Relaxed structures: Imma BaAg2(011) on Cmcm CaTi2O4(021)

5 cells of BaAg2(011) on 4 of CaTi2O4(021), with [1-11] along [100]; the film is strained by −1.6% and −2.9% in the plane and +2.5% along its normal. The learned potential PET-MAD placed the film on the substrate, for up to three pairs of terminations. DFT then relaxed up to 6 Å on each side of the interface, with the rest of the substrate held and the rest of the film rigid, and the same atoms of each slab alone.

The interface (40 Ag, 20 Ba, 24 Ca, 96 O and 48 Ti atoms), relaxed in r2SCAN+rVV10:
228
Lattice="6.1402 0 0 3.0701 22.2764 0 0 0 38.4" pbc="T T F"
O 1.535 0.701 7.353
O 4.605 0.701 7.353
O 3.07 11.839 7.353
O 6.14 11.839 7.353
Ca 3.07 2.202 7.725
Ca 6.14 2.202 7.725
O 3.07 4.62 7.741
O 6.14 4.62 7.741
Ca 3.071 7.817 7.749
Ca 6.141 7.817 7.749
Ca 4.605 13.341 7.725
Ca 7.675 13.341 7.725
O 4.605 15.758 7.741
O 7.675 15.758 7.741
Ca 4.606 18.955 7.749
Ca 7.676 18.955 7.749
O 1.535 9.418 7.86
O 4.605 9.418 7.86
O 3.07 20.556 7.86
O 6.14 20.556 7.86
Ti 3.072 10.566 8.604
Ti 6.142 10.566 8.604
Ti 4.607 21.705 8.604
Ti 7.677 21.705 8.604
Ti 1.531 4.766 8.909
Ti 4.601 4.766 8.909
Ti 3.066 15.904 8.909
Ti 6.136 15.904 8.909
O 1.535 6.728 9.059
O 4.605 6.728 9.059
O 3.07 17.866 9.059
O 6.14 17.866 9.059
O 1.533 2.866 9.316
O 4.603 2.866 9.316
O 3.068 14.005 9.316
O 6.138 14.005 9.316
O 3.071 0.31 9.722
O 6.141 0.31 9.722
O 4.606 11.448 9.722
O 7.676 11.448 9.722
O 3.069 8.836 10.232
O 6.139 8.836 10.232
O 4.604 19.974 10.232
O 7.674 19.974 10.232
O 3.07 4.986 10.363
O 6.14 4.986 10.363
O 4.605 16.124 10.363
O 7.675 16.124 10.363
Ti 1.535 1.375 10.566
Ti 4.605 1.375 10.566
Ti 3.071 6.99 10.561
Ti 6.142 6.99 10.561
Ti 3.07 12.513 10.566
Ti 6.14 12.513 10.566
Ti 4.606 18.128 10.561
Ti 7.677 18.128 10.561
O 3.07 2.378 11.629
O 6.14 2.378 11.629
O 4.605 13.516 11.629
O 7.675 13.516 11.629
Ca 1.536 9.653 11.762
Ca 4.606 9.653 11.762
Ca 3.071 20.791 11.762
Ca 6.141 20.791 11.762
O 1.535 6.909 11.909
O 4.605 6.909 11.909
O 3.07 18.047 11.909
O 6.14 18.047 11.909
Ca 1.535 4.14 11.952
Ca 4.605 4.14 11.952
Ca 3.07 15.278 11.952
Ca 6.14 15.278 11.952
O 1.535 0.288 12.206
O 4.605 0.288 12.206
O 3.07 11.426 12.206
O 6.14 11.426 12.206
Ti 3.07 1.3 13.283
Ti 6.14 1.3 13.283
Ti 3.07 6.859 13.261
Ti 6.14 6.859 13.261
Ti 4.605 12.439 13.283
Ti 7.675 12.439 13.283
Ti 4.605 17.997 13.261
Ti 7.675 17.997 13.261
O 3.07 4.917 13.527
O 6.14 4.917 13.527
O 3.07 8.864 13.47
O 6.14 8.864 13.47
O 4.605 16.055 13.527
O 7.675 16.055 13.527
O 4.605 20.002 13.47
O 7.675 20.002 13.47
O 1.535 2.401 14.084
O 4.605 2.401 14.084
O 3.07 13.54 14.084
O 6.14 13.54 14.084
O 1.531 11.016 14.632
O 4.611 11.005 14.621
O 3.073 22.141 14.647
O 1.541 7.087 14.684
O 4.608 7.081 14.677
O 3.067 18.215 14.681
O 6.138 18.219 14.686
O 6.133 22.152 14.654
Ti 3.067 3.493 14.877
Ti 6.149 3.497 14.876
Ti 1.538 9.093 14.915
Ti 4.609 9.086 14.863
Ti 4.603 14.64 14.885
Ti 7.672 14.634 14.887
Ti 3.063 20.221 14.883
Ti 6.134 20.226 14.918
O 1.53 4.476 15.923
O 4.626 4.484 15.907
O 3.077 15.628 15.945
O 6.119 15.625 15.93
Ca 4.608 0.644 16.229
Ca 6.153 6.264 16.241
Ca 3.075 11.796 16.173
Ca 6.133 11.788 16.222
Ca 1.525 0.644 16.269
Ca 3.083 6.253 16.269
O 3.142 9.001 16.265
O 6.084 9.012 16.271
Ca 4.59 17.409 16.267
Ca 7.67 17.392 16.284
O 4.554 20.078 16.291
O 7.715 20.083 16.28
O 3.078 2.409 16.539
O 6.142 2.413 16.542
O 4.582 13.562 16.57
O 7.675 13.562 16.574
Ti 4.619 3.37 17.604
Ti 1.552 9.023 17.594
Ti 6.112 14.513 17.639
Ti 6.131 20.12 17.634
Ti 1.555 3.354 17.653
O 1.562 11.008 17.737
Ti 3.044 14.519 17.663
O 1.526 7.025 17.845
O 4.647 7.038 17.839
O 4.593 10.982 17.777
O 3.053 22.041 17.792
O 6.14 22.069 17.755
Ti 4.633 9.045 17.913
O 3.068 18.121 17.904
O 6.12 18.121 17.889
Ti 3.102 20.128 17.894
O 3.129 4.589 18.28
O 7.68 15.707 18.359
O 6.134 4.479 18.481
O 4.518 15.621 18.553
O 4.59 1.892 18.805
O 1.491 1.881 18.861
O 6.124 13.127 18.949
Ti 1.584 5.575 19.048
O 3.073 9.227 18.996
O 6.177 9.249 19.012
O 3.108 13.148 18.966
O 7.661 20.311 19.035
Ti 4.627 5.657 19.062
Ti 6.107 16.673 19.072
O 4.637 20.315 19.071
Ti 4.524 0.063 19.228
Ti 3.052 11.32 19.192
Ti 2.987 16.797 19.198
Ti 1.596 0.066 19.331
Ti 6.264 11.313 19.282
Ba 5.936 2.656 20.846
Ag 2.799 3.255 21.007
Ba 1.581 8.774 21.068
Ba 4.744 14.011 21.088
Ba 6.306 19.502 21.077
Ag 3.47 6.122 21.385
Ag 4.651 10.857 21.578
Ag 7.472 16.535 21.553
Ag 3.036 0.416 21.709
Ag 1.7 11.95 21.694
Ag 4.093 17.137 21.661
Ag 3.095 21.962 21.843
Ba 6.655 5.632 22.407
Ag 4.568 8.351 22.77
Ag 3.735 4.243 23.327
Ag 3.563 12.155 23.849
Ag 5.633 16.52 23.821
Ag 7.314 21.053 23.816
Ag 2.11 7.621 24.195
Ag 6.036 3.094 24.307
Ba 2.401 15.3 24.745
Ba 6.675 10.825 24.765
Ba 4.137 19.622 24.751
Ag 6.072 0.444 25.041
Ba 2.934 1.657 24.953
Ag 3.683 9.651 25.147
Ag 5.431 13.958 25.081
Ag 7.229 18.472 25.086
Ag 1.872 4.961 25.244
Ba 4.95 6.464 25.39
Ba 6.189 3.176 27.526
Ba 1.891 7.631 27.526
Ba 3.733 12.087 27.526
Ba 5.575 16.542 27.526
Ba 7.417 20.997 27.526
Ag 1.242 0.048 27.635
Ag 3.084 4.503 27.635
Ag 4.926 8.958 27.635
Ag 6.768 13.413 27.635
Ag 2.47 17.869 27.635
Ag 3.139 1.866 28.657
Ag 4.981 6.321 28.657
Ag 6.823 10.776 28.657
Ag 2.525 15.232 28.657
Ag 4.367 19.687 28.657
Ag 5.431 0.882 29.963
Ag 1.133 5.337 29.963
Ag 2.975 9.792 29.963
Ag 4.817 14.248 29.963
Ag 6.659 18.703 29.963
Ag 1.245 2.678 30.631
Ag 3.087 7.133 30.631
Ag 4.929 11.589 30.631
Ag 6.771 16.044 30.631
Ag 8.613 20.499 30.631
Ba 4.244 4.028 31.1
Ba 6.086 8.483 31.1
Ba 1.788 12.938 31.1
Ba 3.63 17.393 31.1
Ba 5.472 21.849 31.1

The slab of Cmcm CaTi2O4(021) alone (24 Ca, 96 O and 48 Ti atoms), relaxed in r2SCAN+rVV10:
168
Lattice="6.1402 0 0 3.0701 22.2764 0 0 0 25.6" pbc="T T F"
O 1.535 0.701 6.913
O 4.605 0.701 6.913
O 3.07 11.839 6.913
O 6.14 11.839 6.913
Ca 3.07 2.202 7.285
Ca 6.14 2.202 7.285
O 3.07 4.62 7.3
O 6.14 4.62 7.3
Ca 3.071 7.817 7.309
Ca 6.141 7.817 7.309
Ca 4.605 13.341 7.285
Ca 7.675 13.341 7.285
O 4.605 15.758 7.3
O 7.675 15.758 7.3
Ca 4.606 18.955 7.309
Ca 7.676 18.955 7.309
O 1.535 9.418 7.419
O 4.605 9.418 7.419
O 3.07 20.556 7.419
O 6.14 20.556 7.419
Ti 3.072 10.566 8.164
Ti 6.142 10.566 8.164
Ti 4.607 21.705 8.164
Ti 7.677 21.705 8.164
Ti 1.531 4.766 8.468
Ti 4.601 4.766 8.468
Ti 3.066 15.904 8.468
Ti 6.136 15.904 8.468
O 1.535 6.728 8.619
O 4.605 6.728 8.619
O 3.07 17.866 8.619
O 6.14 17.866 8.619
O 1.533 2.866 8.876
O 4.603 2.866 8.876
O 3.068 14.005 8.876
O 6.138 14.005 8.876
O 3.071 0.31 9.282
O 6.141 0.31 9.282
O 4.606 11.448 9.282
O 7.676 11.448 9.282
O 3.069 8.836 9.792
O 6.139 8.836 9.792
O 4.604 19.974 9.792
O 7.674 19.974 9.792
O 3.07 4.986 9.922
O 6.14 4.986 9.922
O 4.605 16.124 9.922
O 7.675 16.124 9.922
Ti 1.535 1.375 10.126
Ti 4.605 1.375 10.126
Ti 3.071 6.99 10.12
Ti 6.142 6.99 10.12
Ti 3.07 12.513 10.126
Ti 6.14 12.513 10.126
Ti 4.606 18.128 10.12
Ti 7.677 18.128 10.12
O 3.07 2.378 11.189
O 6.14 2.378 11.189
O 4.605 13.516 11.189
O 7.675 13.516 11.189
Ca 1.536 9.653 11.322
Ca 4.606 9.653 11.322
Ca 3.071 20.791 11.322
Ca 6.141 20.791 11.322
Ca 1.535 4.14 11.512
Ca 4.605 4.14 11.512
O 1.535 6.909 11.469
O 4.605 6.909 11.469
Ca 3.07 15.278 11.512
Ca 6.14 15.278 11.512
O 3.07 18.047 11.469
O 6.14 18.047 11.469
O 1.535 0.288 11.766
O 4.605 0.288 11.766
O 3.07 11.426 11.766
O 6.14 11.426 11.766
Ti 3.07 1.3 12.843
Ti 6.14 1.3 12.843
Ti 3.07 6.859 12.821
Ti 6.14 6.859 12.821
Ti 4.605 12.439 12.843
Ti 7.675 12.439 12.843
Ti 4.605 17.997 12.821
Ti 7.675 17.997 12.821
O 3.07 8.864 13.03
O 6.14 8.864 13.03
O 4.605 20.002 13.03
O 7.675 20.002 13.03
O 3.07 4.917 13.087
O 6.14 4.917 13.087
O 4.605 16.055 13.087
O 7.675 16.055 13.087
O 1.535 2.401 13.644
O 4.605 2.401 13.644
O 3.07 13.54 13.644
O 6.14 13.54 13.644
O 1.535 7.08 14.238
O 4.605 7.079 14.234
O 1.535 11.005 14.196
O 4.605 10.998 14.182
O 3.071 18.218 14.237
O 6.14 18.218 14.235
O 3.071 22.142 14.195
O 6.139 22.136 14.184
Ti 3.07 3.508 14.459
Ti 6.141 3.506 14.463
Ti 1.535 9.082 14.468
Ti 4.605 9.079 14.452
Ti 4.605 14.646 14.459
Ti 7.675 14.645 14.463
Ti 3.071 20.22 14.464
Ti 6.139 20.218 14.456
O 1.534 4.486 15.499
O 4.606 4.488 15.496
O 3.068 15.624 15.498
O 6.142 15.625 15.497
Ca 1.55 0.696 15.734
Ca 4.592 0.696 15.728
Ca 3.084 11.835 15.73
Ca 6.125 11.832 15.732
Ca 3.075 6.266 15.823
Ca 6.135 6.267 15.821
O 3.083 8.923 15.847
O 6.128 8.925 15.848
Ca 4.609 17.403 15.823
Ca 7.67 17.405 15.821
O 4.61 20.061 15.848
O 7.67 20.06 15.847
O 3.071 2.44 16.119
O 6.139 2.434 16.127
O 4.606 13.578 16.119
O 7.674 13.572 16.127
O 4.602 10.928 17.226
O 1.537 10.97 17.224
O 3.067 22.108 17.223
O 6.145 22.067 17.224
Ti 1.538 3.346 17.259
Ti 4.602 3.343 17.256
Ti 1.537 8.925 17.28
Ti 3.072 14.485 17.258
Ti 6.138 14.481 17.257
Ti 3.069 20.062 17.295
O 1.535 6.984 17.445
O 4.606 7.007 17.445
Ti 4.606 9.042 17.392
O 3.07 18.12 17.448
O 6.139 18.145 17.443
Ti 6.139 20.18 17.376
O 3.074 4.442 18.165
O 6.137 4.433 18.183
O 4.61 15.58 18.163
O 7.67 15.57 18.185
O 1.556 1.892 18.447
O 6.119 13.029 18.449
O 4.584 1.894 18.452
O 3.092 13.033 18.45
Ti 1.537 5.551 18.627
Ti 4.604 5.565 18.603
O 3.07 9.28 18.578
O 6.141 9.282 18.578
Ti 3.072 16.685 18.627
Ti 6.138 16.705 18.604
O 4.601 20.423 18.577
O 7.678 20.417 18.576
Ti 1.297 0.105 18.693
Ti 4.827 0.105 18.686
Ti 2.846 11.245 18.688
Ti 6.376 11.243 18.693

The strained slab of Imma BaAg2(011) alone (40 Ag and 20 Ba atoms), relaxed in r2SCAN+rVV10:
60
Lattice="6.1402 0 0 3.0701 22.2764 0 0 0 23.04" pbc="T T F"
Ba 4.972 1.057 6.756
Ba 6.814 5.513 6.756
Ba 2.516 9.968 6.756
Ba 4.358 14.423 6.756
Ba 6.2 18.878 6.756
Ag 1.833 2.404 7.222
Ag 3.675 6.859 7.222
Ag 5.517 11.314 7.222
Ag 7.359 15.769 7.222
Ag 3.061 20.225 7.222
Ag 3.784 4.2 7.893
Ag 5.626 8.656 7.893
Ag 7.468 13.111 7.893
Ag 3.17 17.566 7.893
Ag 5.012 22.021 7.893
Ag 6.081 3.218 9.193
Ag 1.782 7.673 9.193
Ag 3.624 12.128 9.193
Ag 5.467 16.583 9.193
Ag 7.309 21.039 9.193
Ag 6.132 0.581 10.227
Ag 1.834 5.036 10.227
Ag 3.676 9.491 10.227
Ag 5.518 13.947 10.227
Ag 7.36 18.402 10.227
Ba 3.021 1.909 10.326
Ba 4.863 6.364 10.326
Ba 6.705 10.819 10.326
Ba 2.407 15.275 10.326
Ba 4.249 19.73 10.326
Ba 6.206 3.169 12.71
Ba 1.908 7.624 12.71
Ba 3.75 12.079 12.71
Ba 5.592 16.535 12.71
Ba 7.434 20.99 12.71
Ag 1.259 0.04 12.819
Ag 3.101 4.496 12.819
Ag 4.943 8.951 12.819
Ag 6.785 13.406 12.819
Ag 2.487 17.861 12.819
Ag 3.156 1.859 13.84
Ag 4.998 6.314 13.84
Ag 6.84 10.769 13.84
Ag 2.542 15.224 13.84
Ag 4.384 19.68 13.84
Ag 5.448 0.875 15.147
Ag 1.15 5.33 15.147
Ag 2.992 9.785 15.147
Ag 4.834 14.24 15.147
Ag 6.676 18.696 15.147
Ag 1.262 2.671 15.814
Ag 3.104 7.126 15.814
Ag 4.946 11.582 15.814
Ag 6.788 16.037 15.814
Ag 8.63 20.492 15.814
Ba 4.261 4.021 16.284
Ba 6.103 8.476 16.284
Ba 1.805 12.931 16.284
Ba 3.647 17.386 16.284
Ba 5.489 21.842 16.284

The interface (40 Ag, 20 Ba, 24 Ca, 96 O and 48 Ti atoms), relaxed in r2SCAN+rVV10:
228
Lattice="6.1402 0 0 3.0701 22.2764 0 0 0 38.4" pbc="T T F"
Ti 1.547 4.686 7.324
Ti 4.617 4.686 7.324
Ti 3.082 15.825 7.324
Ti 6.152 15.825 7.324
Ti 3.074 10.364 7.405
Ti 6.144 10.364 7.405
Ti 4.609 21.503 7.405
Ti 7.679 21.503 7.405
O 1.539 6.721 7.485
O 4.609 6.721 7.485
O 3.074 17.859 7.485
O 6.144 17.859 7.485
O 1.542 2.923 7.649
O 4.612 2.923 7.649
O 3.077 14.061 7.649
O 6.147 14.061 7.649
O 3.07 0.37 7.953
O 6.14 0.37 7.953
O 4.605 11.509 7.953
O 7.675 11.509 7.953
O 3.074 8.979 8.592
O 6.144 8.979 8.592
O 4.609 20.117 8.592
O 7.679 20.117 8.592
Ti 3.074 6.94 8.684
Ti 6.144 6.94 8.684
Ti 4.609 18.078 8.684
Ti 7.679 18.078 8.684
Ti 1.536 1.42 8.79
Ti 4.606 1.42 8.79
O 3.065 5.014 8.78
O 6.135 5.014 8.78
Ti 3.071 12.558 8.79
Ti 6.141 12.558 8.79
O 4.6 16.152 8.78
O 7.67 16.152 8.78
O 3.071 2.366 9.949
O 6.141 2.366 9.949
O 4.606 13.505 9.949
O 7.676 13.505 9.949
O 1.537 7.015 10.172
O 4.607 7.015 10.172
Ca 1.539 9.652 10.211
Ca 4.609 9.652 10.211
O 3.072 18.154 10.172
O 6.142 18.154 10.172
Ca 3.074 20.791 10.211
Ca 6.144 20.791 10.211
Ca 1.534 4.116 10.305
Ca 4.604 4.116 10.305
Ca 3.069 15.254 10.305
Ca 6.139 15.254 10.305
O 1.536 0.298 10.528
O 4.607 0.298 10.528
O 3.071 11.436 10.528
O 6.142 11.436 10.528
Ti 3.072 1.29 11.576
Ti 6.142 1.29 11.576
Ti 3.069 6.87 11.574
Ti 6.139 6.87 11.574
Ti 4.607 12.428 11.576
Ti 7.677 12.428 11.576
Ti 4.604 18.008 11.574
Ti 7.674 18.008 11.574
O 3.071 8.852 11.796
O 6.141 8.852 11.796
O 4.606 19.99 11.796
O 7.676 19.99 11.796
O 3.068 4.941 11.866
O 6.138 4.941 11.866
O 4.603 16.079 11.866
O 7.673 16.079 11.866
O 1.535 2.401 12.405
O 4.605 2.401 12.405
O 3.07 13.54 12.405
O 6.14 13.54 12.405
O 1.535 7.077 13.019
O 4.605 7.077 13.019
O 1.535 11.024 12.962
O 4.605 11.024 12.962
O 3.07 18.215 13.019
O 6.14 18.215 13.019
O 3.07 22.163 12.962
O 6.14 22.163 12.962
Ti 3.07 3.502 13.206
Ti 6.14 3.502 13.206
Ti 1.535 9.082 13.228
Ti 4.605 9.082 13.228
Ti 4.605 14.641 13.206
Ti 7.675 14.641 13.206
Ti 3.07 20.22 13.228
Ti 6.14 20.22 13.228
O 4.612 4.496 14.24
O 1.53 4.493 14.254
O 3.066 15.639 14.268
O 6.139 15.637 14.26
Ca 4.604 0.628 14.527
Ca 3.071 11.808 14.535
Ca 6.139 11.796 14.526
Ca 1.536 0.656 14.55
Ca 3.074 6.25 14.648
Ca 6.141 6.26 14.645
O 3.077 9.031 14.569
O 6.136 9.029 14.571
O 4.619 20.19 14.592
O 7.659 20.194 14.595
Ca 4.609 17.4 14.665
Ca 7.663 17.402 14.671
O 3.089 2.413 14.87
O 6.122 2.413 14.87
O 4.613 13.567 14.875
O 7.661 13.566 14.874
Ti 1.541 3.428 15.928
Ti 4.6 3.392 15.89
Ti 1.539 8.941 15.904
Ti 4.605 8.907 15.932
Ti 3.06 14.569 15.934
Ti 6.141 14.557 15.937
Ti 3.071 20.098 15.915
Ti 6.137 20.051 16.001
O 1.541 10.937 16.109
O 4.603 10.932 16.106
O 3.075 22.09 16.149
O 6.137 22.105 16.148
O 1.546 7.037 16.222
O 4.603 7.036 16.172
O 3.067 18.192 16.22
O 6.13 18.197 16.224
O 3.12 4.534 16.669
O 6.096 4.505 16.718
O 4.637 15.669 16.715
O 7.63 15.671 16.731
O 1.529 1.991 17.203
O 4.618 2.001 17.201
O 3.055 13.084 17.183
O 6.139 13.101 17.197
O 3.079 9.161 17.371
O 6.142 9.169 17.364
O 7.64 20.347 17.415
O 4.633 20.353 17.427
Ti 1.549 0.083 17.635
Ti 4.6 0.085 17.584
Ti 1.534 5.479 17.643
Ti 3.065 11.157 17.582
Ti 6.134 11.169 17.567
Ti 3.074 16.688 17.668
Ti 4.625 5.606 17.835
Ti 6.103 16.659 17.932
O 6.073 6.602 18.526
O 3.161 6.601 18.612
O 4.58 17.744 18.65
O 7.651 17.73 18.648
O 4.619 11.216 18.712
Ca 4.559 13.741 18.736
O 3.106 0.215 18.773
O 6.121 0.191 18.784
Ca 3.056 2.668 18.756
Ca 6.171 2.827 18.772
Ca 1.546 8.161 18.774
O 7.66 11.191 18.755
Ca 7.689 13.82 18.767
Ca 3.061 19.577 18.845
Ca 4.617 8.415 18.938
O 3.092 15.424 19.022
O 1.605 4.346 19.07
O 4.548 4.297 19.118
Ca 6.111 19.459 19.094
O 6.104 15.369 19.259
Ba 2.749 17.029 20.938
Ba 2.992 5.412 21.073
Ba 5.003 0.611 21.321
Ba 7.125 10.532 21.382
Ag 2.559 13.291 21.702
Ag 3.796 8.685 21.808
Ag 7.627 19.915 21.842
Ag 4.352 20.393 21.781
Ag 5.951 4.106 21.869
Ba 5.582 14.698 21.892
Ag 6.107 7.04 22.012
Ag 1.897 2.249 22.079
Ag 5.705 18.126 22.363
Ag 4.132 11.281 22.745
Ag 2.203 15.325 23.469
Ag 4.012 3.164 23.741
Ag 2.116 7.617 23.778
Ag 8.882 21.051 24.03
Ag 6.488 12.19 24.096
Ag 4.499 16.58 24.248
Ba 2.684 0.063 24.825
Ba 0.879 4.473 24.893
Ba 5.234 8.856 24.944
Ag 2.205 10.212 24.937
Ag 3.94 5.772 25.007
Ag 5.769 1.37 25.084
Ba 7.608 18.008 25.119
Ag 4.582 19.23 25.051
Ba 3.413 13.224 25.306
Ag 6.389 14.743 25.264
Ba 4.065 3.206 27.516
Ba 2.223 7.662 27.516
Ba 6.521 12.117 27.516
Ba 4.679 16.572 27.516
Ba 8.977 21.027 27.516
Ag 0.96 1.879 27.625
Ag 5.258 6.335 27.625
Ag 3.416 10.79 27.625
Ag 7.714 15.245 27.625
Ag 5.872 19.701 27.625
Ag 2.857 0.061 28.647
Ag 1.015 4.517 28.647
Ag 5.313 8.972 28.647
Ag 3.471 13.427 28.647
Ag 7.769 17.883 28.647
Ag 5.149 1.045 29.953
Ag 3.307 5.501 29.953
Ag 1.465 9.956 29.953
Ag 5.763 14.411 29.953
Ag 3.921 18.866 29.953
Ag 5.261 3.704 30.621
Ag 3.419 8.16 30.621
Ag 7.717 12.615 30.621
Ag 5.875 17.07 30.621
Ag 4.033 21.525 30.621
Ba 2.119 2.355 31.09
Ba 6.417 6.81 31.09
Ba 4.575 11.265 31.09
Ba 2.733 15.72 31.09
Ba 7.031 20.176 31.09

The slab of Cmcm CaTi2O4(021) alone (24 Ca, 96 O and 48 Ti atoms), relaxed in r2SCAN+rVV10:
168
Lattice="6.1402 0 0 3.0701 22.2764 0 0 0 25.6" pbc="T T F"
Ti 1.547 4.686 6.888
Ti 4.617 4.686 6.888
Ti 3.082 15.825 6.888
Ti 6.152 15.825 6.888
O 1.539 6.721 7.05
O 4.609 6.721 7.05
Ti 3.074 10.364 6.97
Ti 6.144 10.364 6.97
O 3.074 17.859 7.05
O 6.144 17.859 7.05
Ti 4.609 21.503 6.97
Ti 7.679 21.503 6.97
O 1.542 2.923 7.213
O 4.612 2.923 7.213
O 3.077 14.061 7.213
O 6.147 14.061 7.213
O 3.07 0.37 7.518
O 6.14 0.37 7.518
O 4.605 11.509 7.518
O 7.675 11.509 7.518
Ti 3.074 6.94 8.249
Ti 6.144 6.94 8.249
O 3.074 8.979 8.157
O 6.144 8.979 8.157
Ti 4.609 18.078 8.249
Ti 7.679 18.078 8.249
O 4.609 20.117 8.157
O 7.679 20.117 8.157
O 3.065 5.014 8.344
O 6.135 5.014 8.344
O 4.6 16.152 8.344
O 7.67 16.152 8.344
Ti 1.536 1.42 8.355
Ti 4.606 1.42 8.355
Ti 3.071 12.558 8.355
Ti 6.141 12.558 8.355
O 3.071 2.366 9.513
O 6.141 2.366 9.513
O 4.606 13.505 9.513
O 7.676 13.505 9.513
O 1.537 7.015 9.736
O 4.607 7.015 9.736
O 3.072 18.154 9.736
O 6.142 18.154 9.736
Ca 1.539 9.652 9.776
Ca 4.609 9.652 9.776
Ca 3.074 20.791 9.776
Ca 6.144 20.791 9.776
Ca 1.534 4.116 9.87
Ca 4.604 4.116 9.87
Ca 3.069 15.254 9.87
Ca 6.139 15.254 9.87
O 1.536 0.298 10.092
O 4.607 0.298 10.092
O 3.071 11.436 10.092
O 6.142 11.436 10.092
Ti 3.072 1.29 11.14
Ti 6.142 1.29 11.14
Ti 3.069 6.87 11.139
Ti 6.139 6.87 11.139
Ti 4.607 12.428 11.14
Ti 7.677 12.428 11.14
Ti 4.604 18.008 11.139
Ti 7.674 18.008 11.139
O 3.068 4.941 11.43
O 6.138 4.941 11.43
O 3.071 8.852 11.361
O 6.141 8.852 11.361
O 4.603 16.079 11.43
O 7.673 16.079 11.43
O 4.606 19.99 11.361
O 7.676 19.99 11.361
O 1.535 2.401 11.97
O 4.605 2.401 11.97
O 3.07 13.54 11.97
O 6.14 13.54 11.97
O 1.535 11.024 12.527
O 4.605 11.024 12.527
O 3.07 22.163 12.527
O 6.14 22.163 12.527
O 1.535 7.077 12.584
O 4.605 7.077 12.584
O 3.07 18.215 12.584
O 6.14 18.215 12.584
Ti 3.07 3.502 12.77
Ti 6.14 3.502 12.77
Ti 1.535 9.082 12.792
Ti 4.605 9.082 12.792
Ti 4.605 14.641 12.77
Ti 7.675 14.641 12.77
Ti 3.07 20.22 12.792
Ti 6.14 20.22 12.792
O 1.535 4.502 13.836
O 4.605 4.502 13.837
O 3.07 15.64 13.837
O 6.14 15.639 13.838
Ca 1.535 0.651 14.099
Ca 4.605 0.651 14.099
O 3.07 9.06 14.136
O 6.14 9.059 14.136
Ca 3.07 11.787 14.098
Ca 6.14 11.79 14.099
O 4.605 20.2 14.136
O 7.675 20.2 14.136
Ca 3.07 6.258 14.255
Ca 6.14 6.258 14.255
Ca 4.605 17.397 14.256
Ca 7.675 17.397 14.256
O 3.07 2.416 14.432
O 6.14 2.416 14.432
O 4.603 13.554 14.433
O 7.677 13.554 14.432
Ti 1.535 3.402 15.489
Ti 4.605 3.402 15.49
Ti 1.535 8.925 15.472
Ti 4.605 8.925 15.472
Ti 3.07 14.536 15.488
Ti 6.14 14.541 15.492
Ti 3.07 20.065 15.472
Ti 6.14 20.067 15.471
O 1.535 10.93 15.688
O 4.605 10.929 15.688
O 3.07 22.07 15.689
O 6.14 22.069 15.688
O 1.535 7.077 15.79
O 4.605 7.076 15.792
O 3.07 18.218 15.788
O 6.14 18.216 15.796
O 3.069 4.486 16.312
O 6.141 4.487 16.312
O 4.6 15.623 16.313
O 7.68 15.623 16.313
O 1.534 1.942 16.736
O 4.605 1.942 16.736
O 3.07 13.078 16.736
O 6.14 13.078 16.736
O 3.07 9.166 16.96
O 6.14 9.166 16.96
O 4.605 20.306 16.96
O 7.675 20.306 16.96
Ti 1.535 0.031 17.151
Ti 4.604 0.031 17.151
Ti 3.07 11.167 17.15
Ti 6.14 11.167 17.15
Ti 1.535 5.388 17.463
Ti 4.605 5.386 17.46
Ti 3.07 16.523 17.474
Ti 6.14 16.513 17.455
O 3.068 6.526 18.191
O 6.141 6.527 18.191
O 4.597 17.659 18.192
O 7.683 17.66 18.192
O 3.07 0.156 18.302
O 6.14 0.151 18.303
Ca 3.07 2.606 18.305
Ca 6.14 2.605 18.306
Ca 1.535 8.17 18.311
Ca 4.605 8.166 18.309
O 4.605 11.287 18.302
O 7.675 11.287 18.302
Ca 4.605 13.739 18.306
Ca 7.675 13.738 18.307
Ca 3.07 19.311 18.31
Ca 6.14 19.29 18.297
O 1.534 4.13 18.719
O 4.605 4.13 18.718
O 3.07 15.262 18.725
O 6.14 15.264 18.719
